Relaxed structures from a DFT study of the aqueous equilibrium [InF3(H2O)3] ⇌ [InF3(OH)(H2O)2]⁻ + H⁺

They can include metastable forms and fragments. Learned potentials proposed many of the starting structures.

A dissolved species (3 F, 6 H, 1 In and 3 O atoms, singlet), relaxed in B3LYP-D4 in a continuum of water:
13
pbc="F F F"
In -0.074 0.181 -0.562
F 1.587 -0.898 -1.095
F -0.503 0.857 -2.457
F -1.701 1.053 0.334
O -1.309 -1.715 -0.813
O 1.228 2.014 -0.192
O 0.527 -0.4 1.567
H -2.051 -1.796 -0.188
H 1.501 2.111 0.737
H 1.017 -1.238 1.628
H -0.216 -0.484 2.188
H -0.801 -2.539 -0.723
H 0.796 2.854 -0.424

A dissolved species (3 F, 4 H, 1 In and 2 O atoms, singlet), relaxed in B3LYP-D4 in a continuum of water:
10
pbc="F F F"
In -0.014 -0.097 -0.044
F 0.95 -1.535 0.994
F 0.155 1.816 0.593
F -1.152 -0.435 -1.678
O 1.794 0.057 -1.385
O -1.834 -0.488 1.236
H 1.74 0.781 -2.034
H 2.628 0.199 -0.903
H -1.677 -0.386 2.191
H -2.591 0.088 1.031

A dissolved species (3 F, 6 H, 1 In and 3 O atoms, singlet), relaxed in B3LYP-D4 in a continuum of water:
13
pbc="F F F"
In -0.425 0.262 -0.388
F -1.674 1.253 -1.689
F -1.679 0.374 1.23
F 1.071 -0.033 -1.761
O -1.353 -1.744 -0.925
O 0.566 2.202 0.273
O 0.95 -0.899 1.036
H 1.51 2.266 0.046
H -0.866 -2.235 -1.609
H 0.927 -0.582 1.955
H 0.517 2.369 1.23
H -1.433 -2.356 -0.174
H 1.887 -0.878 0.777

A dissolved species (3 F, 6 H, 1 In and 3 O atoms, singlet), relaxed in B3LYP-D4 in a continuum of water:
13
pbc="F F F"
In 0.25 -0.886 -0.414
F -0.873 -2.544 0.053
F 0.233 -1.091 -2.459
F 2.117 -1.663 -0.047
O 1.171 1.169 -0.748
O 0.23 -0.257 1.778
O -1.709 0.273 -0.512
H 1.034 1.788 -0.011
H 0.846 1.63 -1.541
H -0.345 0.503 1.974
H 1.104 -0.026 2.137
H -2.424 -0.1 0.032
H -1.633 1.204 -0.243

A dissolved species (3 F, 8 H, 1 In and 4 O atoms, singlet), relaxed in B3LYP-D4 in a continuum of water:
16
pbc="F F F"
In 0.069 0.207 -0.262
F 0.326 1.862 -1.548
F 1.934 -0.556 -0.611
F -1.806 0.74 0.363
O 0.321 -0.629 1.966
O 1.038 1.955 1.016
O -0.696 -2.02 -0.161
O -0.712 -0.426 -2.404
H -0.334 -2.598 -0.852
H 0.94 2.715 0.417
H 1.251 -0.642 2.249
H -1.63 -0.743 -2.44
H -0.414 -2.409 0.683
H 0.557 2.192 1.826
H -0.708 0.43 -2.867
H -0.135 -0.079 2.624

A dissolved species (3 F, 8 H, 1 In and 4 O atoms, singlet), relaxed in B3LYP-D4 in a continuum of water:
16
pbc="F F F"
In 0.019 0.296 -0.217
F 0.097 2.006 -1.465
F 1.925 -0.325 -0.623
F -1.899 0.618 0.416
O 0.362 -0.399 2.03
O 0.905 2.098 1.044
O -0.473 -2.025 -0.264
O -0.814 -0.293 -2.359
H -0.016 -2.544 0.418
H 0.735 2.846 0.445
H -0.196 -1.147 2.3
H -0.57 0.503 -2.864
H -1.417 -2.213 -0.137
H 0.425 2.299 1.864
H -0.357 -1.033 -2.791
H 1.274 -0.688 2.203

A dissolved species with 12 outer waters (3 F, 30 H, 1 In and 15 O atoms, singlet), relaxed in B3LYP-D4 in a continuum of water:
49
pbc="F F F"
In 0.082 0.79 -0.483
F -1.129 1.938 -1.731
F -1.282 1.112 1.105
F 1.483 0.543 -2.038
O -1.041 -0.984 -1.097
O 1.214 2.549 0.221
O 1.286 -0.52 0.859
H 2.172 2.526 -0.069
H -0.837 -1.385 -1.991
H 1.038 -0.359 1.806
H 1.256 2.613 1.217
H -1.079 -1.72 -0.423
H 2.271 -0.403 0.776
O -2.967 -0.824 1.855
H -3.707 -0.8 1.2
H -2.386 -0.076 1.582
O -0.603 -1.974 -3.529
H 0.05 -2.691 -3.539
H -0.163 -1.217 -3.994
O 3.91 -0.254 0.344
H 3.876 -0.75 -0.516
H 4.589 -0.683 0.887
O 3.792 2.372 -0.449
H 4.344 2.956 0.092
H 3.974 1.459 -0.118
O 1.487 2.656 2.898
H 1.047 1.84 3.226
H 1.016 3.387 3.326
O -1.358 -2.782 0.85
H -0.566 -2.834 1.407
H -1.959 -2.144 1.316
O 0.557 0.289 -4.513
H 1.304 0.172 -5.12
H 0.963 0.477 -3.634
O 3.393 -1.294 -2.089
H 2.99 -2.174 -2.056
H 2.633 -0.663 -2.131
O -4.791 -0.638 -0.179
H -4.368 -0.004 -0.811
H -5.64 -0.232 0.053
O -3.614 1.059 -1.999
H -2.693 1.404 -1.885
H -4.155 1.839 -2.192
O 0.14 0.268 3.188
H -0.499 0.635 2.533
H -0.398 -0.368 3.714
O -1.765 -1.427 4.305
H -2.326 -1.314 3.505
H -1.542 -2.37 4.321

A dissolved species with 12 outer waters (3 F, 32 H, 1 In and 16 O atoms, singlet), relaxed in B3LYP-D4 in a continuum of water:
52
pbc="F F F"
In -0.396 0.657 -0.655
F 0.142 2.448 -1.644
F 1.25 -0.35 -1.525
F -2.065 1.624 0.197
O -1.818 -0.405 3.636
O 0.83 1.349 1.02
O -0.995 -1.2 0.339
O -1.588 0.156 -2.444
H -1.299 -1.913 -0.286
H 1.787 1.508 0.761
H -0.884 -0.599 3.459
H -2.447 -0.334 -2.257
H -0.265 -1.625 0.886
H 0.857 0.833 1.869
H -1.808 0.977 -2.955
H -1.915 0.538 3.368
O 1.236 -0.009 3.32
H 1.098 0.429 4.173
H 2.22 -0.094 3.205
O 3.343 1.761 0.254
H 3.21 2.203 -0.623
H 3.65 0.864 0.044
O -1.995 2.234 2.785
H -2.029 2.082 1.811
H -2.834 2.669 3.001
O -1.69 -3.128 -1.41
H -0.891 -3.026 -1.992
H -1.662 -4.031 -1.06
O 0.923 -2.325 1.76
H 0.97 -1.685 2.497
H 1.719 -2.122 1.219
O 0.555 -2.593 -2.821
H 0.83 -1.747 -2.395
H 0.382 -2.364 -3.747
O 2.686 3.028 -2.068
H 1.723 2.819 -1.986
H 2.977 2.573 -2.873
O -4.171 0.002 0.544
H -3.404 0.616 0.455
H -3.951 -0.555 1.306
O 3.814 -0.431 2.641
H 4.309 0.393 2.515
H 3.6 -0.738 1.731
O 3.013 -1.389 0.152
H 2.395 -0.991 -0.512
H 3.582 -1.998 -0.341
O -3.724 -1.283 -1.858
H -3.947 -0.915 -0.969
H -3.17 -2.073 -1.68
O -1.759 2.641 -3.518
H -1.404 2.741 -4.414
H -0.991 2.776 -2.916

A dissolved species (3 F, 1 H, 1 In and 1 O atoms, charge -1, singlet), relaxed in B3LYP-D4 in a continuum of water:
6
pbc="F F F"
In -0.01 -0.133 -0.318
F 0.974 -1.913 -0.295
F 1.261 1.115 -1.302
F -1.569 -0.43 -1.587
O -0.702 0.532 1.481
H 0.047 0.829 2.021

A dissolved species (3 F, 5 H, 1 In and 3 O atoms, charge -1, singlet), relaxed in B3LYP-D4 in a continuum of water:
12
pbc="F F F"
In -0.471 0.507 -0.066
F -1.487 0.093 1.691
F -0.241 2.536 0.381
F -2.245 0.712 -1.153
O 0.877 0.364 -1.655
O -0.561 -1.831 -0.312
O 1.373 -0.012 1.317
H -1.428 -2.208 -0.089
H 1.331 0.402 2.195
H 1.033 1.252 -2.009
H -0.391 -2.108 -1.228
H 2.21 0.293 0.929

A dissolved species (3 F, 3 H, 1 In and 2 O atoms, charge -1, singlet), relaxed in B3LYP-D4 in a continuum of water:
9
pbc="F F F"
In 0.472 0.718 0.036
F 1.642 2.363 -0.45
F -0.954 1.834 0.995
F 1.873 -0.076 1.303
O -0.82 -1.086 0.837
O 0.224 0.06 -1.898
H -0.31 -0.749 -1.89
H -0.421 -1.948 0.63
H -1.706 -1.116 0.437

A dissolved species (3 F, 5 H, 1 In and 3 O atoms, charge -1, singlet), relaxed in B3LYP-D4 in a continuum of water:
12
pbc="F F F"
In -0.015 -0.347 0.789
F -2.086 -0.31 0.842
F 0.075 -2.311 1.497
F 0.186 0.569 2.656
O 1.95 -0.152 0.111
O -0.406 -1.175 -1.38
O -0.374 1.787 -0.162
H 2.545 -0.162 0.876
H 0.279 -0.896 -2.011
H -1.246 -0.874 -1.764
H 0.309 2.018 -0.814
H -1.217 1.854 -0.64

A dissolved species (3 F, 5 H, 1 In and 3 O atoms, charge -1, singlet), relaxed in B3LYP-D4 in a continuum of water:
12
pbc="F F F"
In -0.598 0.266 -0.507
F -2.457 1.203 -0.484
F -1.324 -1.598 0.083
F 0.492 2.039 -0.429
O -0.565 0.552 1.822
O -0.518 -0.064 -2.574
O 1.503 -0.742 -0.188
H 0.234 0.999 2.148
H -0.586 -0.304 2.282
H 0.199 -0.684 -2.771
H 1.465 -1.518 0.397
H 2.155 -0.148 0.221

A dissolved species with 12 outer waters (3 F, 29 H, 1 In and 15 O atoms, charge -1, singlet), relaxed in B3LYP-D4 in a continuum of water:
48
pbc="F F F"
In 0.076 -0.313 -0.648
F -1.535 1.016 -0.209
F -1.203 -1.983 -0.638
F 1.455 1.374 -0.5
O 0.315 -0.618 1.517
O -0.099 -0.056 -2.72
O 1.837 -1.704 -0.696
H 1.107 -0.209 1.961
H -0.481 -0.509 2.122
H 0.209 0.838 -2.954
H 1.909 -2.31 -1.493
H 2.694 -1.239 -0.562
O -1.295 3.129 1.396
H -0.326 3.171 1.554
H -1.399 2.365 0.779
O 0.746 -1.708 -4.57
H 1.408 -1.234 -5.094
H 0.434 -1.045 -3.872
O 1.786 -3.417 -2.711
H 1.464 -2.854 -3.459
H 0.971 -3.857 -2.369
O 1.158 2.699 -2.824
H 1.983 2.638 -3.328
H 1.364 2.289 -1.954
O 2.523 0.493 2.628
H 2.257 1.427 2.477
H 3.138 0.31 1.887
O -3.879 -1.598 1.796
H -4.705 -1.548 2.301
H -4.003 -0.974 1.036
O -2.444 2.143 3.639
H -2.01 2.563 2.848
H -1.981 2.511 4.407
O 3.738 0.118 0.08
H 4.568 0.42 -0.319
H 3.041 0.745 -0.223
O -0.584 -4.331 -1.617
H -0.46 -4.935 -0.871
H -0.836 -3.461 -1.208
O -1.748 -0.476 3.141
H -2.532 -0.874 2.691
H -2.009 0.454 3.351
O 1.486 2.909 1.656
H 2.04 3.694 1.527
H 1.514 2.418 0.798
O -4.011 0.134 -0.313
H -3.092 0.502 -0.297
H -4.59 0.892 -0.143
